Relaxed structures from a DFT study of Rh on Mo's site in free-standing monolayer 2H-MoS2

They can include metastable forms and reference structures, such as a clean host or a free molecule. Learned potentials proposed many of the starting structures, and made any amorphous part.

A slab (Mo35RhS72, charge +2, net moment 1 μB), relaxed in HSE06:
108
Lattice="18.902 0 0 -9.451 16.3696 0 0 0 19" pbc="T T F"
S 3.193 1.844 7.947
S 6.324 1.827 7.949
S 9.458 1.822 7.949
S 12.599 1.819 7.949
S -1.567 4.533 7.949
S 11.031 4.549 7.95
S 1.583 4.557 7.938
S 4.744 4.563 7.949
S 7.888 4.554 7.95
S 3.152 7.274 7.95
S 6.308 7.28 7.949
S 9.455 7.278 7.95
S 12.6 7.274 7.949
S 7.875 10.001 7.949
S -6.308 12.746 7.949
S 3.128 12.719 7.948
S 6.265 12.706 7.947
S 4.685 15.442 7.947
S 7.792 15.412 7.945
S -4.713 15.462 7.938
S 0.03 1.76 8.004
S 15.755 1.808 7.953
S 14.176 4.54 7.951
S -3.155 7.266 7.953
S -0.004 7.268 7.953
S -4.736 10.005 7.953
S -1.585 9.998 7.951
S 1.565 9.995 7.951
S 4.716 9.993 7.95
S 11.02 10.007 7.951
S -3.159 12.732 7.953
S -0.012 12.727 7.951
S 9.443 12.74 7.953
S -7.912 15.515 8.004
S -1.575 15.462 7.95
S 1.562 15.457 7.95
Mo 3.211 0.034 9.5
Mo 6.307 0.006 9.5
Mo 9.448 0.003 9.5
Mo 12.585 0 9.5
Mo -1.563 2.723 9.5
Mo 4.756 2.746 9.5
Mo 7.891 2.735 9.5
Mo 11.031 2.73 9.5
Mo 14.177 2.719 9.5
Mo 1.635 2.763 9.5
Mo 0.004 5.443 9.5
Mo 15.754 5.441 9.5
Mo 3.159 5.459 9.5
Mo 6.314 5.466 9.5
Mo 9.459 5.461 9.5
Mo 12.604 5.456 9.5
Mo -1.581 8.177 9.5
Mo 1.573 8.177 9.5
Mo 4.727 8.18 9.5
Mo 7.88 8.188 9.5
Mo 11.027 8.187 9.5
Mo 14.17 8.181 9.5
Mo -3.16 10.911 9.5
Mo -0.01 10.907 9.5
Mo 3.14 10.904 9.5
Mo 6.293 10.899 9.5
Mo 9.444 10.918 9.5
Mo 12.589 10.923 9.5
Mo -1.583 13.643 9.5
Mo 1.562 13.636 9.5
Mo 4.697 13.625 9.5
Mo 7.827 13.622 9.5
Mo -7.874 13.654 9.5
Mo -4.735 13.651 9.5
Mo 6.26 16.336 9.5
Rh 9.299 16.282 9.5
S 0.03 1.76 10.996
S 15.755 1.808 11.048
S 14.176 4.54 11.049
S -3.155 7.266 11.047
S -0.004 7.268 11.047
S -4.736 10.005 11.047
S -1.585 9.998 11.049
S 1.565 9.995 11.049
S 4.716 9.993 11.05
S 11.02 10.007 11.049
S -3.159 12.732 11.047
S -0.012 12.727 11.049
S 9.443 12.74 11.047
S -7.912 15.515 10.996
S 3.193 1.843 11.053
S 6.324 1.827 11.051
S 9.458 1.822 11.051
S 12.599 1.819 11.052
S -1.567 4.533 11.052
S 11.03 4.549 11.05
S 1.583 4.557 11.062
S 4.744 4.563 11.051
S 7.888 4.554 11.05
S 3.152 7.274 11.05
S 6.308 7.28 11.051
S 9.455 7.278 11.05
S 12.6 7.274 11.051
S 7.875 10.001 11.051
S -6.308 12.746 11.051
S 3.128 12.719 11.052
S 6.265 12.705 11.053
S 4.685 15.442 11.054
S 7.792 15.412 11.055
S -4.713 15.462 11.062
S -1.575 15.462 11.05
S 1.562 15.457 11.05

A slab (Mo35RhS72, charge +1), relaxed in HSE06:
108
Lattice="18.902 0 0 -9.451 16.3696 0 0 0 19" pbc="T T F"
S 7.593 15.296 7.754
S 9.448 1.824 8.04
S 12.602 1.825 8.012
S 15.787 1.824 7.99
S 7.878 4.549 8.046
S 11.029 4.552 8.026
S 14.187 4.552 8.02
S -3.144 7.277 8.039
S 6.302 7.271 8.041
S 9.456 7.276 8.026
S 12.606 7.279 8.026
S -4.721 10.008 8.038
S -1.578 10.002 8.046
S 1.563 9.993 8.043
S 4.71 9.984 8.028
S 7.88 10.001 8.012
S 11.035 10.011 8.019
S -0.016 12.728 8.042
S 3.109 12.709 8.011
S 6.239 12.673 7.981
S 9.473 12.76 7.987
S 4.648 15.438 7.981
S 1.551 15.457 8.027
S 3.151 1.821 8.117
S 6.299 1.827 8.069
S 1.588 4.542 8.082
S 4.731 4.543 8.07
S -1.553 4.56 8.055
S 0.005 7.273 8.054
S 3.151 7.267 8.055
S -6.279 12.745 8.053
S -3.15 12.738 8.053
S -4.725 15.476 8.08
S -1.582 15.466 8.054
S 0.016 1.787 8.157
S -7.897 15.491 8.154
Mo 4.692 13.622 9.533
Mo 7.825 13.651 9.452
Mo 6.284 16.324 9.458
Mo 6.314 0.008 9.618
Mo 9.453 0.004 9.591
Mo 12.586 0.002 9.56
Mo -1.547 2.741 9.596
Mo 4.742 2.739 9.635
Mo 7.888 2.736 9.601
Mo 11.036 2.733 9.574
Mo 14.193 2.72 9.552
Mo -3.151 5.456 9.586
Mo 0.009 5.468 9.615
Mo 3.163 5.465 9.62
Mo 6.313 5.464 9.601
Mo 9.461 5.463 9.581
Mo 12.608 5.456 9.572
Mo -4.726 8.185 9.581
Mo -1.576 8.185 9.595
Mo 1.576 8.185 9.602
Mo 4.729 8.185 9.592
Mo 7.884 8.192 9.575
Mo 11.029 8.192 9.572
Mo -6.302 10.914 9.584
Mo -3.151 10.914 9.595
Mo -0.005 10.911 9.594
Mo 3.142 10.908 9.58
Mo 6.293 10.898 9.561
Mo 9.451 10.932 9.551
Mo -4.712 13.645 9.613
Mo -1.575 13.643 9.601
Mo 1.566 13.638 9.58
Mo -7.85 13.66 9.594
Mo 1.588 2.762 9.673
Mo -6.267 16.366 9.671
Rh 0.23 0.135 9.841
S 7.881 15.463 10.973
S 9.474 1.826 11.137
S 12.621 1.819 11.111
S 15.762 1.759 11.076
S 14.178 4.528 11.118
S -1.587 4.56 11.146
S 7.898 4.56 11.143
S 11.039 4.55 11.125
S -3.159 7.275 11.135
S 6.318 7.292 11.138
S 9.46 7.286 11.125
S 12.598 7.275 11.123
S -4.732 9.999 11.134
S -1.578 10.003 11.144
S 1.576 10.009 11.142
S 4.729 10.011 11.128
S 7.886 10.021 11.111
S 11.01 10.016 11.117
S -6.296 12.717 11.145
S 0.004 12.731 11.141
S 3.148 12.732 11.12
S 6.299 12.744 11.063
S 9.403 12.773 11.073
S 1.583 15.461 11.128
S 4.734 15.452 11.064
S 3.187 1.841 11.207
S 6.332 1.829 11.167
S 0.005 1.928 11.246
S 1.59 4.599 11.188
S 4.75 4.57 11.168
S -0.003 7.29 11.155
S 3.161 7.294 11.154
S -3.14 12.724 11.154
S -7.78 15.412 11.243
S -4.675 15.449 11.186
S -1.555 15.462 11.153

A slab (Mo35RhS72, charge +1), relaxed in HSE06:
108
Lattice="18.902 0 0 -9.451 16.3696 0 0 0 19" pbc="T T F"
S 6.345 1.831 7.95
S 9.469 1.823 7.949
S 12.607 1.817 7.948
S 3.239 1.87 7.936
S 1.599 4.543 7.936
S 3.153 7.275 7.95
S 3.118 12.712 7.947
S 6.25 12.694 7.948
S 4.669 15.434 7.946
S 7.741 15.381 7.924
S -4.718 15.482 7.936
S -1.574 15.462 7.948
S 1.557 15.453 7.949
S 0.063 1.705 8.029
S 15.767 1.798 7.955
S -1.55 4.514 7.951
S 14.188 4.537 7.952
S 4.758 4.58 7.951
S 7.9 4.561 7.95
S 11.042 4.553 7.95
S -3.148 7.261 7.955
S 0.001 7.258 7.956
S 6.314 7.289 7.951
S 9.463 7.287 7.952
S 12.607 7.28 7.951
S -4.737 10.013 7.956
S -1.587 9.996 7.953
S 1.56 9.991 7.952
S 4.711 9.99 7.951
S 7.877 10.009 7.951
S 11.022 10.019 7.954
S -3.165 12.74 7.956
S -0.018 12.724 7.951
S -6.317 12.769 7.952
S 9.441 12.754 7.957
S -7.942 15.569 8.029
Mo 6.315 0.006 9.499
Mo 9.449 0.002 9.499
Mo 3.227 0.098 9.5
Mo -1.541 2.704 9.499
Mo 1.698 2.745 9.499
Mo 7.908 2.741 9.499
Mo 11.042 2.731 9.498
Mo 14.187 2.714 9.498
Mo 4.785 2.762 9.499
Mo -3.135 5.432 9.499
Mo 0.015 5.43 9.5
Mo 3.163 5.465 9.5
Mo 6.328 5.477 9.5
Mo 9.47 5.467 9.499
Mo 12.615 5.458 9.499
Mo -4.726 8.184 9.5
Mo -1.577 8.174 9.501
Mo 1.575 8.174 9.501
Mo 4.726 8.181 9.501
Mo 7.887 8.196 9.501
Mo 11.034 8.196 9.501
Mo -6.314 10.938 9.501
Mo -3.16 10.916 9.501
Mo -0.014 10.905 9.501
Mo 3.133 10.9 9.501
Mo 6.286 10.894 9.501
Mo 9.444 10.929 9.502
Mo -1.584 13.646 9.5
Mo 1.556 13.632 9.5
Mo 4.683 13.616 9.5
Mo 7.806 13.617 9.501
Mo -7.881 13.683 9.501
Mo -4.74 13.667 9.5
Rh 9.205 16.227 9.5
Mo 6.246 16.321 9.499
Mo 3.127 16.366 9.498
S 0.062 1.706 10.97
S 6.346 1.831 11.048
S 9.47 1.824 11.048
S 12.607 1.817 11.049
S 15.767 1.799 11.042
S -1.551 4.513 11.048
S 14.188 4.535 11.046
S 4.758 4.578 11.049
S 7.9 4.56 11.049
S 11.042 4.552 11.048
S -3.148 7.26 11.045
S 0 7.257 11.045
S 9.464 7.285 11.049
S 12.608 7.278 11.049
S -4.737 10.012 11.045
S -1.587 9.996 11.048
S 1.56 9.991 11.05
S 11.022 10.018 11.048
S -3.165 12.741 11.045
S -0.018 12.726 11.049
S -6.317 12.77 11.049
S 9.441 12.755 11.045
S 1.557 15.455 11.049
S -7.942 15.571 10.971
S 3.239 1.87 11.063
S 1.598 4.542 11.063
S 3.153 7.274 11.052
S 6.314 7.288 11.05
S 4.711 9.99 11.051
S 7.877 10.009 11.052
S 3.117 12.713 11.053
S 6.25 12.695 11.054
S 4.668 15.436 11.052
S 7.74 15.383 11.076
S -4.716 15.483 11.063
S -1.574 15.463 11.05

A slab (Mo35RhS72, net moment 1 μB), relaxed in HSE06:
108
Lattice="18.902 0 0 -9.451 16.3696 0 0 0 19" pbc="T T F"
S 7.653 15.289 7.739
S 6.234 12.657 7.919
S 9.478 12.71 7.939
S 4.673 15.439 7.937
S 6.288 1.827 8.028
S 9.45 1.82 7.998
S 12.618 1.821 7.975
S 15.818 1.821 7.966
S 4.726 4.545 8.033
S 7.877 4.542 8.005
S 11.036 4.542 7.986
S 14.199 4.545 7.983
S -1.548 4.578 8.026
S 1.593 4.586 8.045
S -3.142 7.285 7.997
S 0.004 7.294 8.014
S 3.15 7.283 8.014
S 6.298 7.263 7.999
S 9.458 7.262 7.984
S 12.613 7.268 7.985
S -4.721 10.008 7.992
S -1.581 10.014 8.001
S 1.561 10.004 7.998
S 4.704 9.982 7.98
S 7.871 9.978 7.966
S 11.041 9.99 7.976
S -6.287 12.738 7.998
S -3.16 12.745 8.009
S -0.019 12.736 7.996
S 3.112 12.714 7.965
S -4.756 15.48 8.035
S -1.592 15.469 8.009
S 1.557 15.46 7.983
S 3.132 1.833 8.085
S 0.046 1.877 8.112
S -7.972 15.486 8.128
Mo 7.832 13.585 9.4
Mo 6.314 16.309 9.418
Mo 9.452 0.002 9.545
Mo 11.043 2.725 9.532
Mo 14.209 2.714 9.517
Mo 12.616 5.447 9.532
Mo -3.149 5.469 9.547
Mo 9.463 5.451 9.539
Mo -4.724 8.187 9.538
Mo 4.728 8.19 9.549
Mo 7.882 8.176 9.531
Mo 11.033 8.176 9.529
Mo -6.299 10.909 9.538
Mo -3.156 10.92 9.549
Mo -0.007 10.923 9.548
Mo 3.141 10.913 9.534
Mo 6.285 10.887 9.512
Mo 9.447 10.896 9.505
Mo 1.566 13.641 9.533
Mo 4.702 13.619 9.485
Mo 11.03 13.597 9.549
Mo 3.147 16.365 9.516
Mo 6.297 0.006 9.571
Mo 4.734 2.741 9.596
Mo 7.886 2.729 9.558
Mo -1.528 2.767 9.578
Mo 1.588 2.825 9.647
Mo 0.013 5.502 9.582
Mo 3.168 5.49 9.583
Mo 6.311 5.459 9.561
Mo -1.577 8.201 9.554
Mo 1.575 8.204 9.561
Mo -4.73 13.648 9.565
Mo -1.581 13.648 9.553
Mo -6.3 16.361 9.62
Rh 0.257 0.322 9.802
S 7.953 15.458 10.88
S 15.781 1.746 11.04
S 6.298 12.731 11.021
S 9.399 12.728 11.028
S 4.756 15.447 11.017
S 6.323 1.823 11.122
S 9.475 1.82 11.092
S 12.632 1.81 11.067
S 11.044 4.54 11.082
S 14.187 4.524 11.079
S -1.588 4.594 11.113
S 4.748 4.571 11.129
S 7.897 4.551 11.1
S -3.159 7.288 11.095
S -0.004 7.32 11.119
S 3.163 7.316 11.116
S 6.315 7.287 11.095
S 9.461 7.273 11.08
S 12.604 7.267 11.08
S -4.732 10.001 11.09
S -1.582 10.019 11.1
S 1.574 10.026 11.098
S 4.725 10.014 11.084
S 7.876 10.001 11.065
S 11.015 9.998 11.07
S -6.303 12.711 11.107
S -3.151 12.733 11.104
S 0.001 12.741 11.094
S 3.152 12.738 11.07
S -4.706 15.452 11.134
S -1.565 15.464 11.104
S 1.588 15.46 11.08
S 3.175 1.838 11.162
S 1.6 4.652 11.162
S -7.842 15.419 11.169
S 0.013 2.039 11.261

A slab (Mo35RhS72, net moment 1 μB), relaxed in HSE06:
108
Lattice="18.902 0 0 -9.451 16.3696 0 0 0 19" pbc="T T F"
S 3.218 1.856 7.943
S -1.562 4.533 7.941
S 1.583 4.533 7.941
S 3.121 12.716 7.948
S 6.259 12.707 7.949
S -6.299 12.752 7.948
S 4.669 15.439 7.945
S 7.748 15.402 7.924
S -4.703 15.469 7.935
S -1.571 15.459 7.95
S 6.333 1.826 7.954
S 9.46 1.823 7.952
S 12.595 1.82 7.952
S 15.741 1.806 7.958
S 14.179 4.549 7.955
S 4.744 4.573 7.954
S 7.888 4.559 7.953
S 11.032 4.554 7.954
S -3.15 7.27 7.955
S -0.001 7.262 7.957
S 3.147 7.272 7.951
S 6.307 7.287 7.952
S 9.456 7.287 7.953
S 12.602 7.283 7.953
S -4.73 10.01 7.955
S -1.583 9.998 7.953
S 1.562 9.993 7.951
S 4.711 9.993 7.951
S 7.875 10.012 7.952
S 11.023 10.019 7.955
S -3.155 12.735 7.956
S -0.013 12.724 7.952
S 9.446 12.755 7.96
S -7.901 15.533 8.02
S 1.556 15.454 7.95
S 0.028 1.669 8.05
Mo 9.448 0 9.501
Mo 3.246 0.076 9.501
Mo 1.675 2.736 9.501
Mo 7.896 2.738 9.501
Mo 11.03 2.733 9.501
Mo 14.17 2.728 9.5
Mo 17.314 2.741 9.5
Mo 4.769 2.755 9.501
Mo -3.141 5.449 9.501
Mo 0.005 5.435 9.5
Mo 3.149 5.461 9.5
Mo 6.316 5.474 9.501
Mo 9.46 5.468 9.501
Mo 12.605 5.463 9.501
Mo -4.727 8.188 9.501
Mo -1.578 8.179 9.501
Mo 1.573 8.178 9.5
Mo 4.721 8.182 9.5
Mo 7.88 8.197 9.5
Mo 11.029 8.197 9.501
Mo -6.304 10.93 9.501
Mo -3.154 10.913 9.501
Mo -0.01 10.906 9.501
Mo 3.134 10.902 9.5
Mo 6.284 10.9 9.5
Mo 9.445 10.929 9.501
Mo -1.578 13.642 9.501
Mo 1.557 13.634 9.5
Mo 4.686 13.623 9.5
Mo 7.817 13.622 9.5
Mo -7.855 13.658 9.501
Mo -4.728 13.656 9.501
Rh 9.282 16.158 9.501
Mo -3.133 16.367 9.501
Mo 3.123 16.364 9.5
Mo 6.219 16.351 9.5
S 0.027 1.669 10.951
S 6.333 1.826 11.048
S 9.46 1.823 11.05
S 12.596 1.82 11.049
S 15.741 1.806 11.042
S 14.18 4.549 11.047
S 4.744 4.573 11.048
S 7.888 4.559 11.049
S 11.032 4.554 11.048
S -3.15 7.27 11.047
S -0.001 7.262 11.044
S 3.147 7.272 11.05
S 6.306 7.287 11.049
S 9.456 7.287 11.048
S 12.602 7.283 11.049
S -4.73 10.01 11.048
S -1.582 9.998 11.049
S 1.563 9.993 11.049
S 4.711 9.994 11.049
S 7.874 10.012 11.049
S 11.023 10.019 11.047
S -3.155 12.735 11.046
S -0.012 12.724 11.05
S 9.446 12.755 11.041
S -7.902 15.534 10.982
S 3.218 1.856 11.059
S -1.562 4.533 11.06
S 1.583 4.533 11.06
S 3.122 12.716 11.052
S 6.259 12.707 11.05
S -6.299 12.752 11.054
S 4.67 15.438 11.055
S 7.748 15.402 11.076
S -4.703 15.469 11.068
S -1.57 15.459 11.052
S 1.557 15.454 11.051

A slab (Mo35RhS72, charge -1), relaxed in HSE06:
108
Lattice="18.902 0 0 -9.451 16.3696 0 0 0 19" pbc="T T F"
S 7.7 15.281 7.732
S 4.702 9.98 7.95
S 7.864 9.956 7.939
S 6.252 12.649 7.889
S 3.119 12.714 7.938
S 9.477 12.655 7.907
S 4.691 15.43 7.91
S 6.278 1.82 8.004
S 9.451 1.811 7.972
S 12.63 1.811 7.952
S 15.843 1.812 7.951
S 4.72 4.54 8.009
S 7.874 4.53 7.98
S 11.04 4.529 7.961
S 14.207 4.533 7.96
S -1.546 4.592 8.005
S 1.596 4.612 8.022
S 9.458 7.246 7.958
S -3.142 7.289 7.969
S 0.003 7.307 7.986
S 3.149 7.291 7.987
S 6.293 7.252 7.972
S 12.617 7.254 7.958
S -4.724 10.006 7.962
S -1.585 10.019 7.972
S 1.559 10.01 7.969
S 11.046 9.968 7.95
S -6.311 12.735 7.967
S -3.175 12.747 7.982
S -0.022 12.739 7.967
S -4.782 15.476 8.007
S -1.601 15.467 7.982
S 1.562 15.457 7.957
S 3.116 1.832 8.068
S 0.058 1.937 8.079
S -8.056 15.497 8.14
Mo 7.871 13.532 9.383
Mo 6.342 16.285 9.387
Mo 6.283 -0.001 9.543
Mo 7.883 2.718 9.531
Mo 11.048 2.713 9.507
Mo 14.222 2.703 9.494
Mo 6.308 5.449 9.535
Mo 9.465 5.437 9.512
Mo 12.622 5.434 9.506
Mo -3.149 5.476 9.522
Mo -4.724 8.185 9.51
Mo -1.579 8.21 9.526
Mo 1.574 8.213 9.534
Mo 4.726 8.19 9.521
Mo 7.878 8.157 9.503
Mo 11.037 8.156 9.501
Mo -3.161 10.92 9.52
Mo -0.011 10.927 9.519
Mo 3.141 10.913 9.504
Mo 6.279 10.878 9.483
Mo 9.445 10.861 9.479
Mo 12.604 10.904 9.51
Mo 10.982 13.545 9.522
Mo -4.75 13.646 9.536
Mo -1.588 13.646 9.524
Mo 1.567 13.638 9.504
Mo 4.714 13.613 9.456
Mo -0.001 16.365 9.517
Mo 3.158 16.356 9.49
Mo 4.727 2.736 9.573
Mo -1.516 2.789 9.564
Mo 1.586 2.863 9.631
Mo 0.014 5.523 9.56
Mo 3.17 5.503 9.56
Mo -6.325 16.347 9.592
Rh 0.285 0.419 9.774
S 8.021 15.451 10.813
S 15.803 1.73 11.012
S 12.642 1.799 11.041
S 7.866 9.978 11.035
S 11.022 9.976 11.041
S 3.158 12.737 11.04
S 6.308 12.718 10.996
S 9.394 12.67 11.017
S 4.777 15.437 10.989
S 3.165 1.832 11.135
S 6.316 1.814 11.094
S 9.475 1.81 11.064
S 7.896 4.539 11.072
S 11.048 4.528 11.054
S 14.194 4.515 11.053
S -1.589 4.617 11.091
S 4.745 4.567 11.104
S 1.604 4.685 11.144
S -3.16 7.294 11.068
S -0.006 7.338 11.095
S 3.163 7.328 11.09
S 6.311 7.277 11.067
S 9.461 7.258 11.052
S 12.609 7.255 11.052
S -4.734 10 11.062
S -1.586 10.027 11.071
S 1.572 10.034 11.07
S 4.723 10.013 11.057
S -6.324 12.705 11.082
S -3.165 12.734 11.071
S -0.003 12.743 11.064
S -7.893 15.416 11.126
S -4.73 15.447 11.105
S -1.575 15.459 11.074
S 1.592 15.455 11.051
S 0.016 2.108 11.268

A slab (Mo35RhS72, charge -2, net moment 1 μB), relaxed in HSE06:
108
Lattice="18.902 0 0 -9.451 16.3696 0 0 0 19" pbc="T T F"
S 7.71 15.339 7.751
S 3.117 12.717 7.942
S 6.253 12.676 7.896
S 9.49 12.698 7.938
S 4.674 15.443 7.905
S 6.274 1.817 8.019
S 9.439 1.817 7.981
S 12.601 1.82 7.955
S 15.795 1.85 7.951
S 4.709 4.535 8.02
S 7.864 4.538 7.99
S 11.026 4.544 7.97
S -1.559 4.599 7.998
S 1.578 4.585 8.029
S 14.188 4.555 7.969
S -3.144 7.293 7.976
S 0.001 7.299 7.995
S 3.143 7.284 7.993
S 6.289 7.26 7.98
S 9.451 7.264 7.969
S 12.608 7.271 7.969
S -4.713 10.004 7.974
S -1.577 10.014 7.979
S 1.561 10.006 7.974
S 4.702 9.987 7.956
S 7.865 9.98 7.95
S 11.044 9.99 7.967
S -6.272 12.722 7.982
S -3.153 12.737 7.995
S -0.015 12.733 7.973
S -4.742 15.46 8.024
S -1.589 15.461 7.992
S 1.555 15.457 7.96
S 3.111 1.811 8.091
S 0.003 1.878 8.119
S -7.96 15.458 8.161
Mo 7.853 13.581 9.391
Mo 6.291 16.339 9.387
Mo 7.875 2.724 9.541
Mo 11.029 2.724 9.513
Mo 14.183 2.721 9.498
Mo -3.152 5.487 9.529
Mo 6.297 5.456 9.542
Mo 9.452 5.451 9.521
Mo 12.606 5.452 9.514
Mo -4.722 8.188 9.521
Mo -1.577 8.207 9.534
Mo 1.573 8.209 9.539
Mo 4.72 8.194 9.526
Mo 7.871 8.175 9.511
Mo 11.03 8.174 9.513
Mo -6.279 10.9 9.526
Mo -3.145 10.912 9.532
Mo -0.003 10.922 9.526
Mo 3.14 10.915 9.509
Mo 6.276 10.897 9.488
Mo 9.441 10.888 9.494
Mo -1.571 13.64 9.536
Mo 1.568 13.639 9.509
Mo 4.707 13.626 9.459
Mo 0 16.366 9.525
Mo 3.141 16.361 9.492
Mo 4.721 2.732 9.585
Mo -1.599 2.82 9.568
Mo 1.562 2.845 9.638
Mo 0.003 5.512 9.566
Mo 3.155 5.495 9.565
Mo 11.051 13.528 9.556
Mo -4.714 13.631 9.558
Mo -6.267 16.318 9.625
Mo -3.144 16.362 9.559
Rh 0.45 0.355 9.803
S 8.031 15.516 10.792
S 12.614 1.805 11.046
S 15.756 1.757 11.02
S 7.861 10 11.043
S 3.159 12.741 11.043
S 6.304 12.744 10.999
S 9.39 12.71 11.024
S 4.762 15.451 10.993
S 3.158 1.829 11.145
S 6.315 1.816 11.106
S 9.466 1.815 11.072
S 7.885 4.549 11.08
S 11.034 4.541 11.061
S 14.177 4.533 11.058
S -1.601 4.623 11.11
S 4.733 4.568 11.109
S 1.587 4.663 11.149
S -3.159 7.296 11.078
S -0.005 7.329 11.099
S 3.157 7.321 11.094
S 6.303 7.287 11.072
S 9.452 7.274 11.06
S 12.601 7.269 11.062
S -4.719 9.993 11.077
S -1.573 10.018 11.082
S 1.577 10.03 11.076
S 4.722 10.021 11.06
S 11.018 9.994 11.053
S -6.276 12.68 11.114
S -3.134 12.72 11.09
S 0.011 12.737 11.074
S -4.676 15.43 11.135
S -1.554 15.454 11.088
S 1.59 15.455 11.058
S -0.02 2.058 11.249
S -7.793 15.36 11.19

A slab (Mo35RhS72, charge +2, net moment 1 μB), relaxed in rev-vdW-DF2:
108
Lattice="19.0201 0 0 -9.5101 16.4719 0 0 0 19" pbc="T T F"
S 6.363 1.84 7.928
S 9.518 1.835 7.928
S 12.678 1.833 7.929
S 15.852 1.822 7.934
S 3.213 1.856 7.924
S -1.576 4.562 7.93
S 1.594 4.583 7.918
S 4.775 4.591 7.928
S 7.938 4.583 7.929
S 11.1 4.579 7.929
S 14.265 4.57 7.931
S -3.173 7.311 7.933
S -0.001 7.314 7.933
S 3.174 7.319 7.93
S 6.349 7.325 7.928
S 9.515 7.323 7.929
S 12.679 7.32 7.929
S -4.764 10.068 7.932
S -1.592 10.062 7.931
S 1.579 10.059 7.931
S 4.751 10.058 7.931
S 7.927 10.063 7.929
S 11.091 10.068 7.93
S -6.347 12.827 7.929
S -3.176 12.814 7.932
S -0.008 12.809 7.931
S 3.154 12.802 7.929
S 6.312 12.79 7.928
S 9.504 12.818 7.932
S 4.722 15.544 7.928
S 7.85 15.514 7.926
S -4.744 15.56 7.917
S -1.584 15.561 7.93
S 1.576 15.557 7.931
S 0.03 1.783 7.981
S -7.95 15.607 7.979
Mo 3.229 0.04 9.5
Mo 6.345 0.009 9.5
Mo 9.509 0.006 9.5
Mo 12.668 0.004 9.501
Mo -1.576 2.739 9.502
Mo 11.1 2.749 9.5
Mo 14.266 2.739 9.501
Mo 1.649 2.777 9.501
Mo 4.786 2.763 9.5
Mo 7.94 2.753 9.5
Mo 0.007 5.478 9.501
Mo 3.18 5.49 9.5
Mo 6.355 5.5 9.5
Mo 9.518 5.495 9.5
Mo 12.683 5.491 9.5
Mo 15.852 5.475 9.501
Mo -1.589 8.229 9.5
Mo 1.586 8.229 9.5
Mo 4.76 8.232 9.5
Mo 7.931 8.238 9.5
Mo 11.097 8.238 9.5
Mo 14.26 8.233 9.5
Mo -3.178 10.982 9.5
Mo -0.007 10.977 9.5
Mo 3.165 10.974 9.501
Mo 6.338 10.969 9.501
Mo 9.505 10.985 9.501
Mo 12.668 10.99 9.5
Mo -7.925 13.738 9.5
Mo -4.762 13.739 9.5
Mo -1.591 13.731 9.5
Mo 1.576 13.725 9.501
Mo 4.735 13.715 9.502
Mo 7.886 13.709 9.502
Mo 6.305 16.448 9.503
Rh 9.371 16.39 9.502
S 0.03 1.783 11.022
S -7.949 15.607 11.021
S 6.363 1.84 11.071
S 9.518 1.835 11.071
S 12.678 1.833 11.073
S 15.851 1.823 11.071
S 3.214 1.856 11.077
S -1.576 4.563 11.072
S 1.594 4.583 11.083
S 4.775 4.591 11.071
S 7.937 4.582 11.071
S 11.099 4.579 11.071
S 14.264 4.571 11.071
S -3.173 7.312 11.067
S -0.001 7.314 11.068
S 3.174 7.319 11.07
S 6.349 7.325 11.071
S 9.515 7.323 11.071
S 12.679 7.321 11.071
S -4.764 10.068 11.067
S -1.593 10.062 11.068
S 1.579 10.059 11.069
S 4.75 10.057 11.07
S 7.927 10.062 11.073
S 11.091 10.068 11.07
S -6.346 12.827 11.071
S -3.176 12.814 11.067
S -0.009 12.809 11.069
S 3.153 12.802 11.073
S 6.312 12.789 11.075
S 9.505 12.817 11.07
S 4.722 15.544 11.075
S 7.851 15.514 11.079
S -4.743 15.56 11.082
S -1.585 15.561 11.069
S 1.575 15.557 11.07
